Relaxed structures from a DFT study of these cases:
- W (Im-3m)
- pseudomorphic W on Ta(110)

They can include metastable forms and reference structures, such as a clean host or a free molecule. Learned potentials proposed many of the starting structures, and made any amorphous part.

Whole layers (Ta8W), relaxed in r2SCAN+rVV10 with the first 2 atoms held:
9
Lattice="2.8529 0 0 1.9019 2.6897 0 0 0 38.3" pbc="T T F"
Ta 0 0 2
Ta 0.951 1.345 4.329
Ta 1.902 2.689 6.641
Ta 0.952 1.342 8.974
Ta 1.904 2.685 11.305
Ta 0.954 1.339 13.641
Ta 1.906 2.682 15.958
Ta 0.955 1.337 18.311
W 1.905 2.68 20.416

Whole layers (Ta8W), relaxed in PBEsol with the first 2 atoms held:
9
Lattice="2.8418 0 0 1.8946 2.6793 0 0 0 38.1522" pbc="T T F"
Ta 0 0 1.992
Ta 0.947 1.34 4.313
Ta 2.841 0.001 6.615
Ta 0.948 1.339 8.936
Ta 1.897 2.678 11.257
Ta 0.948 1.34 13.582
Ta 2.842 0.001 15.886
Ta 0.949 1.339 18.231
W 1.899 2.677 20.331

Whole layers (Ta8W), relaxed in rev-vdW-DF2 with the first 2 atoms held:
9
Lattice="2.8583 0 0 1.9055 2.6948 0 0 0 38.3732" pbc="T T F"
Ta 0 0 2.004
Ta 0.953 1.347 4.338
Ta 0 0 6.653
Ta 0.954 1.347 8.987
Ta 1.908 2.693 11.322
Ta 0.953 1.347 13.66
Ta 0.001 0 15.976
Ta 0.954 1.347 18.335
W 1.909 2.693 20.446

Whole layers (Ta8W), relaxed in RPBE with the first 2 atoms held:
9
Lattice="2.8918 0 0 1.9279 2.7264 0 0 0 38.8232" pbc="T T F"
Ta 0 0 2.027
Ta 0.964 1.363 4.388
Ta 2.891 0 6.732
Ta 3.855 1.364 9.096
Ta 2.89 0.001 11.459
Ta 3.853 1.366 13.827
Ta 2.888 0.003 16.173
Ta 3.852 1.366 18.562
W 2.888 0.003 20.681

Whole layers (Ta8W2), relaxed in r2SCAN+rVV10 with the first 2 atoms held:
10
Lattice="2.8529 0 0 1.9019 2.6897 0 0 0 38.3" pbc="T T F"
Ta 0 0 2
Ta 0.951 1.345 4.329
Ta 0.001 0.001 6.642
Ta 0.952 1.345 8.977
Ta 0.001 0 11.301
Ta 0.952 1.345 13.638
Ta 0.001 0 15.972
Ta 0.951 1.344 18.285
W 0 0 20.533
W 0.951 1.345 22.566

Whole layers (Ta8W2), relaxed in PBEsol with the first 2 atoms held:
10
Lattice="2.8418 0 0 1.8946 2.6793 0 0 0 38.1522" pbc="T T F"
Ta 0 0 1.992
Ta 0.947 1.34 4.313
Ta 0 0 6.616
Ta 3.789 1.34 8.939
Ta 2.841 0 11.25
Ta 3.789 1.34 13.578
Ta 2.842 0 15.895
Ta 3.788 1.341 18.203
W 2.84 0.001 20.444
W 3.787 1.341 22.473

Whole layers (Ta8W2), relaxed in rev-vdW-DF2 with the first 2 atoms held:
10
Lattice="2.8583 0 0 1.9055 2.6948 0 0 0 38.3732" pbc="T T F"
Ta 0 0 2.004
Ta 0.953 1.347 4.338
Ta 2.858 0.001 6.654
Ta 3.81 1.348 8.991
Ta 2.857 0.001 11.316
Ta 3.809 1.349 13.658
Ta 2.856 0.002 15.989
Ta 3.808 1.35 18.309
W 2.855 0.002 20.564
W 3.807 1.35 22.604

Whole layers (Ta8W2), relaxed in RPBE with the first 2 atoms held:
10
Lattice="2.8918 0 0 1.9279 2.7264 0 0 0 38.8232" pbc="T T F"
Ta 0 0 2.027
Ta 0.964 1.363 4.388
Ta 2.891 0 6.732
Ta 3.855 1.363 9.098
Ta 4.818 2.726 11.454
Ta 3.854 1.362 13.822
Ta 4.816 2.725 16.186
Ta 3.852 1.362 18.53
W 4.816 2.725 20.807
W 3.852 1.362 22.85

Whole layers (Ta8W3), relaxed in r2SCAN+rVV10 with the first 2 atoms held:
11
Lattice="2.8529 0 0 1.9019 2.6897 0 0 0 38.3" pbc="T T F"
Ta 0 0 2
Ta 0.951 1.345 4.329
Ta 2.852 0.001 6.643
Ta 3.802 1.346 8.975
Ta 2.85 0.003 11.306
Ta 3.8 1.348 13.636
Ta 2.849 0.004 15.97
Ta 3.799 1.349 18.302
W 2.848 0.004 20.519
W 3.799 1.349 22.677
W 2.848 0.004 24.739

Whole layers (Ta8W3), relaxed in PBEsol with the first 2 atoms held:
11
Lattice="2.8418 0 0 1.8946 2.6793 0 0 0 38.1522" pbc="T T F"
Ta 0 0 1.992
Ta 0.947 1.34 4.313
Ta 2.841 0.001 6.617
Ta 3.788 1.341 8.937
Ta 2.84 0.002 11.254
Ta 3.786 1.343 13.576
Ta 2.839 0.003 15.894
Ta 3.786 1.343 18.218
W 2.838 0.004 20.432
W 3.786 1.343 22.587
W 2.839 0.003 24.643

Whole layers (Ta8W3), relaxed in rev-vdW-DF2 with the first 2 atoms held:
11
Lattice="2.8583 0 0 1.9055 2.6948 0 0 0 38.3732" pbc="T T F"
Ta 0 0 2.004
Ta 0.953 1.347 4.338
Ta 0 0 6.655
Ta 3.811 1.348 8.988
Ta 2.858 0.001 11.32
Ta 3.81 1.349 13.656
Ta 2.858 0.002 15.987
Ta 3.81 1.35 18.324
W 2.857 0.002 20.55
W 3.81 1.349 22.717
W 2.858 0.002 24.784

Whole layers (Ta8W3), relaxed in RPBE with the first 2 atoms held:
11
Lattice="2.8918 0 0 1.9279 2.7264 0 0 0 38.8232" pbc="T T F"
Ta 0 0 2.027
Ta 0.964 1.363 4.388
Ta 2.891 0 6.733
Ta 3.854 1.365 9.096
Ta 2.889 0.002 11.459
Ta 3.852 1.366 13.821
Ta 2.888 0.004 16.185
Ta 3.852 1.367 18.549
W 2.887 0.004 20.79
W 3.851 1.366 22.973
W 2.887 0.004 25.043

Whole layers (Ta8W), relaxed in r2SCAN+rVV10 with the first 2 atoms held:
9
Lattice="2.8529 0 0 1.9019 2.6897 0 0 0 38.3" pbc="T T F"
Ta 0 0 2
Ta 0.951 1.345 4.329
Ta 0 0 6.641
Ta 0.952 1.345 8.976
Ta 1.902 2.689 11.306
Ta 0.952 1.345 13.642
Ta 1.902 2.689 15.962
W 0.952 1.345 18.179
Ta 0.001 0 20.317

Whole layers (Ta8W), relaxed in PBEsol with the first 2 atoms held:
9
Lattice="2.8418 0 0 1.8946 2.6793 0 0 0 38.1522" pbc="T T F"
Ta 0 0 1.992
Ta 0.947 1.34 4.313
Ta 0 0 6.615
Ta 0.948 1.34 8.936
Ta 1.895 2.679 11.258
Ta 0.949 1.339 13.579
Ta 1.897 2.678 15.889
W 0.949 1.339 18.104
Ta 1.896 2.678 20.236

Whole layers (Ta8W), relaxed in rev-vdW-DF2 with the first 2 atoms held:
9
Lattice="2.8583 0 0 1.9055 2.6948 0 0 0 38.3732" pbc="T T F"
Ta 0 0 2.004
Ta 0.953 1.347 4.338
Ta 1.906 2.694 6.654
Ta 0.954 1.347 8.988
Ta 1.907 2.694 11.324
Ta 0.955 1.346 13.658
Ta 1.907 2.694 15.981
W 0.954 1.347 18.209
Ta 1.907 2.694 20.352

Whole layers (Ta8W), relaxed in RPBE with the first 2 atoms held:
9
Lattice="2.8918 0 0 1.9279 2.7264 0 0 0 38.8232" pbc="T T F"
Ta 0 0 2.027
Ta 0.964 1.363 4.388
Ta 1.93 2.726 6.732
Ta 0.967 1.361 9.097
Ta 1.933 2.723 11.459
Ta 0.971 1.359 13.827
Ta 1.936 2.721 16.179
W 0.972 1.358 18.423
Ta 1.937 2.721 20.576
